Relaxed structures: Fe(110) on MoC(10−11) (tungsten carbide structure)

The metal film is strained to fit the substrate, and the learned potential PET-MAD placed it. DFT then relaxed the substrate's upper half and the film's two nearest planes, with the rest of the film rigid.

The strained film alone (32 Fe atoms), relaxed in r2SCAN+rVV10:
32
Lattice="-5.0894 2.7121 0 -6.0042 -5.4242 0 0 0 26.4513" pbc="T T F"
Fe -5.625 -4.752 15.273
Fe -8.17 -3.396 15.273
Fe -6.033 -2.379 15.273
Fe -3.895 -1.362 15.273
Fe -8.577 -1.023 15.273
Fe -1.758 -0.345 15.273
Fe -6.44 -0.006 15.273
Fe -4.303 1.011 15.273
Fe -6.898 -4.075 17.295
Fe -4.761 -3.058 17.295
Fe -9.443 -2.719 17.295
Fe -2.623 -2.041 17.295
Fe -7.305 -1.702 17.295
Fe -5.168 -0.685 17.295
Fe -3.031 0.332 17.295
Fe -5.576 1.688 17.295
Fe -5.619 -4.743 19.341
Fe -8.164 -3.387 19.341
Fe -6.027 -2.37 19.341
Fe -3.889 -1.353 19.341
Fe -8.571 -1.014 19.341
Fe -1.752 -0.336 19.341
Fe -6.434 0.003 19.341
Fe -4.297 1.02 19.341
Fe -6.891 -4.065 21.36
Fe -4.754 -3.048 21.36
Fe -9.436 -2.709 21.36
Fe -2.617 -2.031 21.36
Fe -7.299 -1.692 21.36
Fe -5.162 -0.675 21.36
Fe -3.024 0.342 21.36
Fe -5.569 1.698 21.36

The substrate's slab alone (20 C and 20 Mo atoms), relaxed in r2SCAN+rVV10:
40
Lattice="-5.0894 2.7121 0 -6.0042 -5.4242 0 0 0 26.4513" pbc="T T F"
C -10.09 -2.326 5.5
C -6.044 -2.326 5.5
C -7.088 0.386 5.5
C -3.042 0.386 5.5
Mo -6.878 -4.204 5.747
Mo -7.922 -1.492 5.747
Mo -3.876 -1.492 5.747
Mo -4.92 1.22 5.747
C -7.872 -3.029 7.317
C -3.826 -3.029 7.317
C -4.869 -0.317 7.317
C -0.824 -0.317 7.317
Mo -9.916 -2.259 7.6
Mo -5.87 -2.259 7.6
Mo -6.914 0.453 7.6
Mo -2.868 0.453 7.6
C -5.811 -3.793 9.179
C -6.855 -1.081 9.179
C -2.809 -1.081 9.179
C -3.852 1.631 9.179
Mo -7.818 -3.009 9.492
Mo -3.772 -3.009 9.492
Mo -4.817 -0.297 9.492
Mo -0.771 -0.297 9.492
C -8.81 -1.834 11.085
C -4.765 -1.833 11.083
C -5.808 0.879 11.085
C -1.762 0.878 11.085
Mo -5.75 -3.77 11.364
Mo -6.793 -1.058 11.364
Mo -2.748 -1.058 11.363
Mo -3.791 1.654 11.364
C -10.787 -2.595 12.94
C -6.74 -2.595 12.939
C -7.785 0.118 12.94
C -3.741 0.119 12.939
Mo -7.692 -4.518 13.156
Mo -8.734 -1.807 13.157
Mo -4.69 -1.804 13.158
Mo -5.734 0.907 13.154
